Relaxed structures: P41212 Ti5Si4(001) on F-43m SiC(100)

2 cells of Ti5Si4(001) on 10 of SiC(100), with [110] along [02-1]; the film is strained by +3.0% and +3.0% in the plane and −1.2% along its normal. The learned potential PET-MAD placed the film on the substrate, for up to three pairs of terminations. DFT then relaxed up to 6 Å on each side of the interface, with the rest of the substrate held and the rest of the film rigid, and the same atoms of each slab alone.

The interface (90 C, 122 Si and 40 Ti atoms), relaxed in r2SCAN+rVV10:
252
Lattice="-3.0762 9.2285 0 -9.2285 -3.0762 0 0 0 44.8" pbc="T T F"
Si -7.7 -1.528 6.577
Si -4.624 1.548 6.577
Si -7.7 4.625 6.577
Si -1.548 4.625 6.577
Si -4.624 7.701 6.577
C -7.69 -2.406 8.217
C -7.691 -0.663 8.22
C -4.614 0.67 8.217
C -10.767 2.413 8.22
C -4.614 2.413 8.22
C -7.69 3.746 8.217
C -1.538 3.746 8.217
C -7.691 5.489 8.22
C -4.614 6.822 8.217
C -4.614 8.565 8.22
Si -9.229 -3.072 9.157
Si -9.23 0.002 9.158
Si -6.152 0.005 9.157
Si -3.078 0.002 9.158
Si -9.229 3.081 9.157
Si -6.154 3.078 9.158
Si -3.076 3.081 9.157
Si -9.23 6.155 9.158
Si -6.152 6.157 9.157
Si -3.078 6.155 9.158
C -9.31 -1.535 10.263
C -6.07 -1.535 10.261
C -9.147 1.541 10.261
C -6.234 1.541 10.263
C -2.994 1.541 10.261
C -9.31 4.617 10.263
C -6.07 4.617 10.261
C -3.158 4.617 10.263
C -6.234 7.693 10.263
C -2.994 7.693 10.261
Si -7.691 -1.536 11.324
Si -4.615 1.541 11.324
Si -7.691 4.617 11.324
Si -1.539 4.617 11.324
Si -4.615 7.693 11.324
Si -4.615 -1.536 11.394
Si -7.691 1.54 11.394
Si -1.538 1.54 11.394
Si -10.767 4.616 11.394
Si -4.615 4.616 11.394
C -7.691 -0.013 12.444
C -4.615 0.017 12.444
C -1.538 -0.013 12.444
C -10.767 3.063 12.444
C -7.691 3.093 12.444
C -4.615 3.063 12.444
C -1.538 3.093 12.444
C -7.691 6.139 12.444
C -10.767 6.169 12.444
C -4.615 6.169 12.444
Si -9.229 0 13.53
Si -6.152 0 13.53
Si -3.076 0 13.53
Si 0 0 13.53
Si -9.229 3.076 13.53
Si -6.152 3.076 13.53
Si -3.076 3.076 13.53
Si -9.229 6.152 13.53
Si -6.152 6.152 13.53
Si -3.076 6.152 13.53
C -9.229 -1.538 14.617
C -6.152 -1.538 14.617
C -9.229 1.538 14.617
C -6.152 1.538 14.617
C -3.076 1.538 14.617
C -9.229 4.614 14.617
C -6.152 4.614 14.617
C -3.076 4.614 14.617
C -6.152 7.69 14.617
C -3.076 7.69 14.617
Si -7.69 -1.538 15.705
Si -4.614 -1.538 15.705
Si -7.69 1.538 15.705
Si -4.614 1.538 15.705
Si -1.538 1.538 15.705
Si -10.767 4.614 15.705
Si -7.69 4.614 15.705
Si -4.614 4.614 15.705
Si -1.538 4.614 15.705
Si -4.614 7.69 15.705
C -7.69 0 16.792
C -4.614 0 16.792
C -1.538 0 16.792
C -10.767 3.076 16.792
C -7.69 3.076 16.792
C -4.614 3.076 16.792
C -1.538 3.076 16.792
C -10.767 6.152 16.792
C -7.69 6.152 16.792
C -4.614 6.152 16.792
Si -9.229 0 17.88
Si -6.152 0 17.88
Si -3.076 0 17.88
Si 0 0 17.88
Si -9.229 3.076 17.88
Si -6.152 3.076 17.88
Si -3.076 3.076 17.88
Si -9.229 6.152 17.88
Si -6.152 6.152 17.88
Si -3.076 6.152 17.88
C -9.229 -1.538 18.968
C -6.152 -1.538 18.968
C -9.229 1.538 18.968
C -6.152 1.538 18.968
C -3.076 1.538 18.968
C -9.229 4.614 18.968
C -6.152 4.614 18.968
C -3.076 4.614 18.968
C -6.152 7.69 18.968
C -3.076 7.69 18.968
Si -7.69 -1.538 20.055
Si -4.614 -1.538 20.055
Si -7.69 1.538 20.055
Si -4.614 1.538 20.055
Si -1.538 1.538 20.055
Si -10.767 4.614 20.055
Si -7.69 4.614 20.055
Si -4.614 4.614 20.055
Si -1.538 4.614 20.055
Si -4.614 7.69 20.055
C -7.694 0.003 21.148
C -4.629 -0.003 21.137
C -1.53 0 21.134
C -4.623 3.072 21.138
C -1.526 3.08 21.145
C -10.769 6.147 21.146
C -7.708 6.144 21.145
C -4.613 6.152 21.137
C -10.763 3.078 21.151
C -7.697 3.073 21.151
Si -9.225 -3.069 22.238
Si -6.167 -0.012 22.243
Si -3.079 -0.007 22.19
Si -6.16 3.043 22.238
Si -3.077 3.086 22.204
Si -6.161 6.128 22.206
Si -3.077 6.176 22.232
Si -9.218 0.012 22.255
Si -9.229 3.075 22.26
Si -9.247 6.133 22.253
C -6.192 -1.552 23.332
C -9.211 -1.537 23.335
C -3.068 1.536 23.252
C -6.164 4.586 23.299
C -3.08 4.627 23.283
C -6.172 7.674 23.252
C -3.088 7.718 23.346
C -9.199 1.549 23.37
C -6.151 1.503 23.359
C -9.264 4.601 23.375
Si -1.554 1.542 24.342
Si -7.697 7.668 24.33
Si -4.558 1.49 24.374
Si -10.782 1.608 24.384
Si -7.692 4.533 24.407
Si -4.617 4.605 24.354
Si -4.673 7.711 24.365
Si -7.704 -1.54 24.493
Si -7.663 1.503 24.541
Si -10.811 4.639 24.529
C -4.548 -0.08 25.417
C -1.645 0.039 25.419
C -4.489 3.071 25.421
C -1.534 3.099 25.379
C -7.702 6.126 25.396
C -4.729 6.134 25.427
C -10.913 3.088 25.509
C -7.586 3.048 25.557
C -7.662 -0.055 25.667
C -10.829 6.199 25.668
Si -9.331 -0.063 26.547
Si -5.92 2.672 26.534
Si -2.965 3.228 26.535
Si -6.25 6.047 26.538
Si -9.145 6.219 26.532
Si -3.28 6.535 26.526
Si -3.097 -0.12 26.587
Ti -5.849 0.017 26.978
Ti -0.361 -0.023 26.968
Ti -10.531 2.338 27.375
Ti -7.814 3.815 27.438
Ti -7.716 -1.562 27.798
Ti -4.642 4.682 28.12
Si -3.708 1.668 28.18
Si -9.949 4.788 28.306
Si -5.519 7.411 28.345
Si -8.479 1.142 28.55
Ti -1.479 2.931 28.915
Ti -6.142 1.798 28.975
Ti -7.811 6.258 28.99
Ti -3.078 7.472 28.95
Si -5.916 -0.818 29.568
Si -0.314 0.774 29.635
Si -2.652 5.093 29.69
Si -6.517 4.105 29.767
Ti -9.204 3.049 30.137
Ti -3.031 -0.028 30.161
Ti -4.062 2.976 30.45
Ti -10.241 6.072 30.475
Ti -8.198 -0.229 30.889
Ti -5.003 6.004 30.874
Si -5.393 0.814 31.251
Si -11.502 3.801 31.286
Si -1.62 1.964 31.396
Si -7.836 5.135 31.447
Ti -5.132 -1.661 31.902
Ti -6.63 2.915 32.023
Ti -2.041 4.373 31.995
Ti -3.524 8.992 31.973
Si -8.794 1.729 32.532
Si -5.717 7.881 32.532
Si -7.548 -1.988 32.725
Si -4.471 4.164 32.725
Ti -3.572 1.38 33.1
Ti -9.725 4.456 33.1
Ti -6.56 0.379 33.481
Ti -3.484 6.532 33.481
Ti -9.553 -0.599 33.88
Ti -6.477 5.554 33.88
Si -4.338 -0.961 34.244
Si -10.49 2.115 34.244
Si -5.591 2.814 34.412
Si -11.743 5.89 34.412
Ti -8.02 2.408 34.956
Ti -3.367 3.999 35.029
Ti -9.52 7.075 35.029
Ti -4.944 8.56 34.956
Si -2.22 1.822 35.564
Si -8.373 4.898 35.564
Si -7.759 -0.013 35.736
Si -4.683 6.139 35.736
Ti -4.941 0.849 35.982
Ti -11.094 3.925 35.982
Ti -10.109 0.94 36.529
Ti -7.033 7.092 36.529
Ti -9.152 -2.067 36.756
Ti -6.076 4.085 36.756
Si -2.668 0.162 37.319
Si -8.82 3.238 37.319
Si -6.336 -1.051 37.413
Si -3.26 5.102 37.413
Ti -3.018 2.654 37.873
Ti -9.17 5.73 37.873
Ti -7.579 1.164 37.953
Ti -4.503 7.317 37.953
Si -5.364 2.104 38.233
Si -11.516 5.181 38.233

The strained slab of P41212 Ti5Si4(001) alone (32 Si and 40 Ti atoms), relaxed in r2SCAN+rVV10:
72
Lattice="-3.0762 9.2285 0 -9.2285 -3.0762 0 0 0 25.6" pbc="T T F"
Si -9.847 -0.085 7.059
Si -6.771 6.067 7.059
Ti -4.437 -0.678 7.757
Ti -1.62 0.475 7.798
Ti -10.589 2.399 7.757
Ti -7.772 3.551 7.798
Si -3.768 1.723 8.424
Si -9.92 4.799 8.424
Ti -8.034 -1.557 8.475
Ti -4.958 4.595 8.475
Si -8.587 1.07 8.72
Si -5.511 7.222 8.72
Ti -6.175 1.5 9.262
Ti -3.099 7.652 9.262
Ti -1.653 2.973 9.396
Ti -7.805 6.049 9.396
Si -5.909 -1.006 9.86
Si -2.832 5.146 9.86
Si -0.524 0.755 10.075
Si -6.677 3.831 10.075
Ti -3.184 -0.139 10.397
Ti -9.336 2.938 10.397
Ti -4.208 2.917 10.758
Ti -10.36 5.993 10.758
Ti -8.254 -0.274 11.188
Ti -5.178 5.878 11.188
Si -5.498 0.689 11.565
Si -2.422 6.842 11.565
Si -1.805 1.902 11.789
Si -7.958 4.978 11.789
Ti -2.184 4.339 12.263
Ti -8.336 7.416 12.263
Ti -6.761 2.764 12.351
Ti -3.685 8.916 12.351
Si -8.934 1.624 12.852
Si -5.858 7.777 12.852
Si -7.688 -2.093 13.045
Si -4.612 4.059 13.045
Ti -3.713 1.275 13.421
Ti -9.865 4.351 13.421
Ti -6.701 0.274 13.801
Ti -3.625 6.427 13.801
Ti -9.694 -0.704 14.2
Ti -6.618 5.449 14.2
Si -4.479 -1.066 14.564
Si -10.631 2.01 14.564
Si -5.732 2.709 14.732
Si -11.884 5.785 14.732
Ti -8.161 2.303 15.276
Ti -3.508 3.894 15.348
Ti -9.66 6.97 15.348
Ti -5.085 8.455 15.276
Si -2.361 1.717 15.884
Si -8.513 4.793 15.884
Si -7.9 -0.118 16.056
Si -4.823 6.035 16.056
Ti -5.082 0.744 16.302
Ti -11.234 3.82 16.302
Ti -10.25 0.835 16.849
Ti -7.174 6.987 16.849
Ti -9.292 -2.172 17.076
Ti -6.216 3.981 17.076
Si -2.808 0.057 17.639
Si -8.961 3.133 17.639
Si -6.477 -1.156 17.733
Si -3.4 4.997 17.733
Ti -3.158 2.549 18.193
Ti -9.311 5.625 18.193
Ti -7.72 1.059 18.273
Ti -4.644 7.212 18.273
Si -5.504 2 18.553
Si -11.657 5.076 18.553

The interface (90 C, 122 Si and 40 Ti atoms), relaxed in r2SCAN+rVV10:
252
Lattice="-3.0762 9.2285 0 -9.2285 -3.0762 0 0 0 44.8" pbc="T T F"
Si -7.7 -1.528 6.589
Si -4.624 1.548 6.589
Si -7.7 4.625 6.589
Si -1.548 4.625 6.589
Si -4.624 7.701 6.589
C -7.69 -2.406 8.228
C -7.691 -0.663 8.232
C -4.614 0.67 8.228
C -10.767 2.413 8.232
C -4.614 2.413 8.232
C -7.69 3.746 8.228
C -1.538 3.746 8.228
C -7.691 5.489 8.232
C -4.614 6.822 8.228
C -4.614 8.565 8.232
Si -9.229 -3.072 9.169
Si -9.23 0.002 9.169
Si -6.152 0.005 9.169
Si -3.078 0.002 9.169
Si -9.229 3.081 9.169
Si -6.154 3.078 9.169
Si -3.076 3.081 9.169
Si -9.23 6.155 9.169
Si -6.152 6.157 9.169
Si -3.078 6.155 9.169
C -9.31 -1.535 10.274
C -6.07 -1.535 10.273
C -9.147 1.541 10.273
C -6.234 1.541 10.274
C -2.994 1.541 10.273
C -9.31 4.617 10.274
C -6.07 4.617 10.273
C -3.158 4.617 10.274
C -6.234 7.693 10.274
C -2.994 7.693 10.273
Si -7.691 -1.536 11.335
Si -4.615 1.541 11.335
Si -7.691 4.617 11.335
Si -1.539 4.617 11.335
Si -4.615 7.693 11.335
Si -4.615 -1.536 11.406
Si -7.691 1.54 11.406
Si -1.538 1.54 11.406
Si -10.767 4.616 11.406
Si -4.615 4.616 11.406
C -7.691 -0.013 12.455
C -4.615 0.017 12.455
C -1.538 -0.013 12.455
C -10.767 3.063 12.455
C -7.691 3.093 12.455
C -4.615 3.063 12.455
C -1.538 3.093 12.455
C -7.691 6.139 12.455
C -10.767 6.169 12.455
C -4.615 6.169 12.455
Si -9.229 0 13.541
Si -6.152 0 13.541
Si -3.076 0 13.541
Si 0 0 13.541
Si -9.229 3.076 13.541
Si -6.152 3.076 13.541
Si -3.076 3.076 13.541
Si -9.229 6.152 13.541
Si -6.152 6.152 13.541
Si -3.076 6.152 13.541
C -9.229 -1.538 14.629
C -6.152 -1.538 14.629
C -9.229 1.538 14.629
C -6.152 1.538 14.629
C -3.076 1.538 14.629
C -9.229 4.614 14.629
C -6.152 4.614 14.629
C -3.076 4.614 14.629
C -6.152 7.69 14.629
C -3.076 7.69 14.629
Si -7.69 -1.538 15.716
Si -4.614 -1.538 15.716
Si -7.69 1.538 15.716
Si -4.614 1.538 15.716
Si -1.538 1.538 15.716
Si -10.767 4.614 15.716
Si -7.69 4.614 15.716
Si -4.614 4.614 15.716
Si -1.538 4.614 15.716
Si -4.614 7.69 15.716
C -7.69 0 16.804
C -4.614 0 16.804
C -1.538 0 16.804
C -10.767 3.076 16.804
C -7.69 3.076 16.804
C -4.614 3.076 16.804
C -1.538 3.076 16.804
C -10.767 6.152 16.804
C -7.69 6.152 16.804
C -4.614 6.152 16.804
Si -9.229 0 17.891
Si -6.152 0 17.891
Si -3.076 0 17.891
Si 0 0 17.891
Si -9.229 3.076 17.891
Si -6.152 3.076 17.891
Si -3.076 3.076 17.891
Si -9.229 6.152 17.891
Si -6.152 6.152 17.891
Si -3.076 6.152 17.891
C -9.229 -1.538 18.979
C -6.152 -1.538 18.979
C -9.229 1.538 18.979
C -6.152 1.538 18.979
C -3.076 1.538 18.979
C -9.229 4.614 18.979
C -6.152 4.614 18.979
C -3.076 4.614 18.979
C -6.152 7.69 18.979
C -3.076 7.69 18.979
Si -7.69 -1.538 20.066
Si -4.614 -1.538 20.066
Si -7.69 1.538 20.066
Si -4.614 1.538 20.066
Si -1.538 1.538 20.066
Si -10.767 4.614 20.066
Si -7.69 4.614 20.066
Si -4.614 4.614 20.066
Si -1.538 4.614 20.066
Si -4.614 7.69 20.066
C -10.76 6.157 21.15
C -7.688 6.157 21.149
C -7.685 -0.001 21.157
C -4.617 -0.001 21.154
C -1.548 0.004 21.151
C -10.759 3.079 21.157
C -7.681 3.075 21.165
C -4.622 3.069 21.16
C -1.549 3.068 21.152
C -4.615 6.155 21.151
Si -9.235 -0.009 22.227
Si -3.088 0.004 22.246
Si -0.002 0.006 22.214
Si -3.09 3.067 22.246
Si -3.074 6.148 22.228
Si -9.217 6.167 22.239
Si -6.156 6.15 22.238
Si -6.145 0.011 22.254
Si -9.215 3.08 22.251
Si -6.149 3.066 22.275
C -9.229 -1.561 23.318
C -6.15 -1.519 23.346
C -9.24 1.513 23.295
C -6.147 4.627 23.336
C -3.098 4.611 23.311
C -9.2 4.652 23.328
C -6.166 7.687 23.326
C -3.066 7.711 23.294
C -6.134 1.514 23.386
C -3.088 1.532 23.355
Si -7.696 -1.53 24.403
Si -7.734 1.47 24.425
Si -1.535 1.529 24.415
Si -10.745 4.636 24.369
Si -4.62 4.643 24.422
Si -1.553 4.608 24.376
Si -4.597 7.684 24.358
Si -4.629 -1.528 24.463
Si -4.582 1.533 24.526
Si -7.661 4.632 24.466
C -7.77 3.026 25.398
C -10.794 3.104 25.353
C -1.558 3.068 25.431
C -7.74 -0.067 25.545
C -1.505 -0.037 25.514
C -4.601 6.174 25.52
C -4.439 -0.025 25.628
C -4.635 3.173 25.585
C -10.765 6.175 25.553
C -7.648 6.2 25.578
Si -6.273 2.779 26.41
Si -9.33 0.306 26.544
Si -9.196 5.705 26.511
Si -2.994 6.41 26.459
Ti -6.015 7.456 26.586
Si -3.099 9.029 26.633
Si -2.894 0.61 26.695
Ti -9.379 2.855 26.782
Ti -2.986 3.056 26.887
Ti -7.495 -1.322 27.178
Si -5.2 -0.197 27.397
Ti -5.041 4.94 27.372
Si -7.482 4.102 27.967
Si -2.252 5.109 28.386
Ti -7.816 6.614 28.375
Ti -6.184 1.84 28.679
Ti -2.991 7.568 28.696
Si -8.567 0.716 28.949
Si -10.266 6.097 29.047
Si -5.427 6.876 29.112
Si -4.185 3.297 29.17
Ti -3.351 0.293 29.344
Ti -9.463 -1.777 29.605
Ti -9.349 3.353 29.69
Ti -6.404 4.45 30.076
Ti -6.582 -0.757 30.273
Si -2.383 2.551 30.545
Ti -3.567 5.554 30.546
Si -8.609 5.734 30.698
Si -4.355 8.222 30.814
Si -7.37 1.952 30.952
Ti -11.129 5.445 31.35
Ti -9.597 0.778 31.366
Ti -4.919 2.405 31.384
Ti -6.541 6.978 31.43
Si -4.628 -0.091 31.928
Si -10.711 2.972 31.987
Si -8.399 -1.367 32.077
Si -5.275 4.827 32.243
Ti -1.881 0.837 32.529
Ti -8.034 3.913 32.529
Ti -2.879 3.819 32.915
Ti -9.031 6.895 32.915
Ti -6.95 0.674 33.298
Ti -3.874 6.826 33.298
Si -4.206 1.606 33.65
Si -10.358 4.682 33.65
Si -9.682 -0.229 33.874
Si -6.606 5.923 33.874
Ti -8.514 -2.448 34.424
Ti -3.938 -0.885 34.367
Ti -10.09 2.191 34.367
Ti -5.438 3.704 34.424
Si -7.599 2.551 34.991
Si -4.523 8.704 34.991
Si -6.357 -1.122 35.144
Si -3.281 5.03 35.144
Ti -2.445 2.196 35.455
Ti -8.597 5.272 35.455
Ti -5.355 1.228 35.886
Ti -11.507 4.304 35.886
Ti -8.363 0.241 36.4
Ti -5.287 6.393 36.4
Si -3.134 -0.189 36.695
Si -9.287 2.887 36.695
Si -7.503 -2.45 36.77
Si -4.427 3.702 36.77
Ti -0.679 0.188 37.388
Ti -6.831 3.265 37.388
Ti -5.285 -1.263 37.457
Ti -2.209 4.89 37.457
Si -1.261 2.593 37.845
Si -7.414 5.669 37.845
Ti -3.711 1.762 38.15
Ti -9.863 4.838 38.15
Si -6.261 0.944 38.267
Si -3.184 7.097 38.267

The strained slab of P41212 Ti5Si4(001) alone (32 Si and 40 Ti atoms), relaxed in r2SCAN+rVV10:
72
Lattice="-3.0762 9.2285 0 -9.2285 -3.0762 0 0 0 25.6" pbc="T T F"
Ti -9.024 2.052 7.192
Ti -5.947 8.203 7.192
Si -1.263 0.931 7.621
Si -7.416 4.007 7.621
Ti -7.929 -1.06 7.786
Ti -4.854 5.092 7.786
Si -5.323 -0.384 7.955
Si -2.247 5.768 7.955
Ti -1.673 3.334 8.464
Ti -7.826 6.411 8.464
Ti -6.355 1.847 8.581
Ti -3.28 7.999 8.582
Si -4.193 3.073 9.153
Si -10.346 6.149 9.153
Si -8.584 0.777 9.306
Si -5.508 6.929 9.306
Ti -3.279 0.301 9.578
Ti -9.431 3.377 9.578
Ti -9.495 -1.724 10.029
Ti -6.419 4.428 10.029
Ti -6.584 -0.71 10.458
Ti -3.508 5.442 10.458
Si -2.48 2.649 10.79
Si -8.632 5.725 10.79
Si -7.417 2.018 11.004
Si -4.341 8.17 11.004
Ti -4.986 2.396 11.501
Ti -11.139 5.472 11.501
Ti -9.622 0.819 11.613
Ti -6.546 6.972 11.613
Si -4.625 -0.086 12.079
Si -10.777 2.99 12.079
Si -8.358 -1.334 12.286
Si -5.282 4.818 12.286
Ti -1.886 0.846 12.66
Ti -8.038 3.922 12.66
Ti -2.883 3.828 13.047
Ti -9.036 6.904 13.047
Ti -6.954 0.682 13.429
Ti -3.878 6.835 13.429
Si -4.21 1.614 13.782
Si -10.362 4.691 13.782
Si -9.686 -0.22 14.006
Si -6.61 5.932 14.006
Ti -3.942 -0.876 14.499
Ti -10.095 2.2 14.499
Ti -8.518 -2.439 14.556
Ti -5.442 3.713 14.556
Si -7.604 2.56 15.122
Si -4.527 8.713 15.122
Si -6.362 -1.113 15.276
Si -3.286 5.039 15.276
Ti -2.449 2.205 15.587
Ti -8.602 5.281 15.587
Ti -5.359 1.237 16.018
Ti -11.511 4.313 16.018
Ti -8.367 0.25 16.532
Ti -5.291 6.402 16.532
Si -3.139 -0.18 16.827
Si -9.291 2.896 16.827
Si -7.508 -2.442 16.902
Si -4.432 3.711 16.902
Ti -0.683 0.197 17.519
Ti -6.836 3.274 17.519
Ti -5.289 -1.254 17.588
Ti -2.213 4.899 17.588
Si -1.266 2.602 17.977
Si -7.418 5.678 17.977
Ti -3.715 1.771 18.281
Ti -9.868 4.847 18.281
Si -6.265 0.953 18.398
Si -3.189 7.106 18.398

The interface (90 C, 122 Si and 40 Ti atoms), relaxed in r2SCAN+rVV10:
252
Lattice="-3.0762 9.2285 0 -9.2285 -3.0762 0 0 0 44.8" pbc="T T F"
C -4.616 0.035 6.725
C -7.692 3.111 6.725
C -1.539 3.111 6.725
C -10.768 6.187 6.725
C -4.616 6.187 6.725
Si -9.495 0.005 7.882
Si -5.89 0.003 7.884
Si -3.343 0.005 7.882
Si -8.966 3.08 7.884
Si -6.419 3.081 7.882
Si -2.813 3.08 7.884
Si -12.042 6.156 7.884
Si -9.495 6.157 7.882
Si -5.89 6.156 7.884
Si -3.343 6.157 7.882
C -9.232 -1.535 8.933
C -6.149 -1.536 8.933
C -9.225 1.54 8.933
C -6.156 1.541 8.933
C -3.073 1.54 8.933
C -9.232 4.617 8.933
C -6.149 4.617 8.933
C -3.08 4.617 8.933
C -6.156 7.693 8.933
C -3.073 7.693 8.933
Si -7.69 -1.525 10.031
Si -7.69 1.529 10.033
Si -1.538 1.529 10.033
Si -10.766 1.551 10.031
Si -4.614 1.551 10.031
Si -10.766 4.606 10.033
Si -7.69 4.627 10.031
Si -4.614 4.605 10.033
Si -7.69 7.682 10.033
Si -4.614 7.704 10.031
C -7.69 0.002 11.111
C -4.616 0.002 11.106
C -1.538 0.002 11.111
C -10.767 3.078 11.111
C -7.692 3.078 11.106
C -4.614 3.078 11.111
C -1.54 3.078 11.106
C -10.768 6.154 11.106
C -7.69 6.154 11.111
C -4.616 6.154 11.106
Si -9.23 0 12.202
Si -6.152 0 12.203
Si -3.078 0 12.202
Si 0 0 12.203
Si -9.228 3.077 12.203
Si -6.154 3.076 12.202
Si -3.076 3.077 12.203
Si -9.23 6.153 12.202
Si -6.152 6.153 12.203
Si -3.078 6.153 12.202
C -9.229 -1.538 13.281
C -6.152 -1.538 13.281
C -9.229 1.538 13.281
C -6.152 1.538 13.281
C -3.076 1.538 13.281
C -9.229 4.614 13.281
C -6.152 4.614 13.281
C -3.076 4.614 13.281
C -6.152 7.69 13.281
C -3.076 7.69 13.281
Si -7.69 -1.538 14.369
Si -4.614 -1.538 14.369
Si -7.69 1.538 14.369
Si -4.614 1.538 14.369
Si -1.538 1.538 14.369
Si -10.767 4.614 14.369
Si -7.69 4.614 14.369
Si -4.614 4.614 14.369
Si -1.538 4.614 14.369
Si -4.614 7.69 14.369
C -7.69 0 15.457
C -4.614 0 15.457
C -1.538 0 15.457
C -10.767 3.076 15.457
C -7.69 3.076 15.457
C -4.614 3.076 15.457
C -1.538 3.076 15.457
C -10.767 6.152 15.457
C -7.69 6.152 15.457
C -4.614 6.152 15.457
Si -9.229 0 16.544
Si -6.152 0 16.544
Si -3.076 0 16.544
Si 0 0 16.544
Si -9.229 3.076 16.544
Si -6.152 3.076 16.544
Si -3.076 3.076 16.544
Si -9.229 6.152 16.544
Si -6.152 6.152 16.544
Si -3.076 6.152 16.544
C -9.229 -1.538 17.632
C -6.152 -1.538 17.632
C -9.229 1.538 17.632
C -6.152 1.538 17.632
C -3.076 1.538 17.632
C -9.229 4.614 17.632
C -6.152 4.614 17.632
C -3.076 4.614 17.632
C -6.152 7.69 17.632
C -3.076 7.69 17.632
Si -7.69 -1.538 18.719
Si -4.614 -1.538 18.719
Si -7.69 1.538 18.719
Si -4.614 1.538 18.719
Si -1.538 1.538 18.719
Si -10.767 4.614 18.719
Si -7.69 4.614 18.719
Si -4.614 4.614 18.719
Si -1.538 4.614 18.719
Si -4.614 7.69 18.719
C -7.69 0 19.807
C -4.614 0 19.807
C -1.538 0 19.807
C -10.767 3.076 19.807
C -7.69 3.076 19.807
C -4.614 3.076 19.807
C -1.538 3.076 19.807
C -10.767 6.152 19.807
C -7.69 6.152 19.807
C -4.614 6.152 19.807
Si -9.241 -0.001 20.9
Si -6.153 0.014 20.9
Si -3.081 0.013 20.895
Si -0.004 -0.002 20.882
Si -9.232 3.065 20.887
Si -6.151 3.076 20.905
Si -3.07 3.066 20.91
Si -6.155 6.149 20.89
Si -3.067 6.133 20.901
Si -9.224 6.153 20.879
C -9.209 4.606 21.941
C -9.276 -1.547 21.972
C -6.156 -1.535 21.958
C -9.246 1.537 21.997
C -6.151 1.549 22.018
C -3.087 1.537 22.021
C -6.148 4.616 21.99
C -3.049 4.585 22.019
C -6.167 7.698 21.956
C -3.055 7.686 21.952
Si -7.725 -1.549 22.996
Si -4.623 -1.516 23.049
Si -10.723 4.606 23.02
Si -4.613 7.697 22.993
Si -4.615 1.55 23.139
Si -1.558 1.508 23.131
Si -7.716 1.562 23.085
Si -7.707 4.617 23.06
Si -4.602 4.586 23.076
Si -10.744 1.515 23.152
C -4.551 6.179 24.042
C -7.729 -0.028 24.058
C -10.762 6.146 24.051
C -7.717 6.177 24.123
C -1.567 -0.077 24.159
C -4.631 -0.02 24.204
C -10.724 3.1 24.17
C -7.719 3.122 24.185
C -4.631 3.085 24.237
C -1.517 3.02 24.313
Si -6.068 6.152 25.039
Si -6.239 -0.051 25.17
Si -9.31 6.367 25.212
Si -3.055 6.378 25.187
Si -3.039 8.985 25.158
Si -9.093 -0.229 25.326
Si -3.107 -0.143 25.334
Si -9.249 3.234 25.34
Si -6.183 3.074 25.355
Si -3.131 3.26 25.381
C -9.007 -1.861 26.305
C -6.514 1.405 26.317
C -9.324 4.829 26.302
C -3.022 4.864 26.339
C -6.307 7.323 26.426
Ti -1.784 1.539 26.793
Ti -7.333 4.994 26.762
Si -8.38 1.639 26.938
Ti -7.401 -0.866 27.362
Ti -4.517 5.728 27.436
Si -5.361 8.463 27.605
Si -3.686 2.963 27.828
Si -9.6 5.968 27.803
Ti -1.573 4.349 27.94
Ti -6.137 2.506 28.046
Ti -12.183 5.867 28.092
Ti -7.47 7.211 28.297
Si -9.599 -0.994 29.001
Si -5.668 0.121 28.977
Si -2.603 6.472 28.971
Si -6.384 5.033 29.069
Ti -2.919 1.05 29.454
Ti -9.028 4.147 29.493
Ti -8.142 1.15 29.645
Ti -5.003 7.337 29.855
Ti -7.235 -1.845 30.166
Ti -4.011 4.392 30.174
Si -10.491 2.125 30.485
Si -4.3 -0.961 30.608
Si -0.59 0.316 30.686
Si -6.753 3.319 30.694
Ti -5.621 1.184 31.265
Ti -0.973 2.794 31.327
Ti -7.119 5.822 31.336
Ti -2.543 7.364 31.295
Si -3.404 2.405 31.814
Si -9.551 5.475 31.818
Si -7.739 -0.001 31.993
Si -4.639 6.111 32.047
Ti -2.502 -0.346 32.401
Ti -8.655 2.73 32.401
Ti -5.487 -1.338 32.787
Ti -2.41 4.815 32.787
Ti -8.489 -2.345 33.169
Ti -5.413 3.807 33.169
Si -4.512 1.052 33.522
Si -10.664 4.128 33.522
Si -9.406 0.382 33.746
Si -6.33 6.534 33.746
Ti -2.358 2.332 34.239
Ti -8.511 5.409 34.239
Ti -6.93 0.778 34.296
Ti -3.854 6.931 34.296
Si -1.152 0.123 34.862
Si -7.304 3.199 34.862
Si -6.697 -1.742 35.016
Si -3.621 4.41 35.016
Ti -3.927 -0.711 35.327
Ti -10.08 2.365 35.327
Ti -4.899 2.198 35.758
Ti -11.052 5.274 35.758
Ti -8.991 -0.956 36.272
Ti -5.915 5.197 36.272
Si -6.322 -0.028 36.642
Si -2.433 1.272 36.567
Si -8.586 4.348 36.567
Si -3.246 6.124 36.642
Ti -7.414 2.157 37.259
Ti -2.865 3.636 37.329
Ti -9.017 6.712 37.329
Ti -4.338 8.31 37.259
Si -9.687 1.18 37.717
Si -6.611 7.333 37.717
Ti -4.34 0.563 38.022
Ti -10.492 3.639 38.022
Si -5.216 3.093 38.139
Si -11.368 6.169 38.139
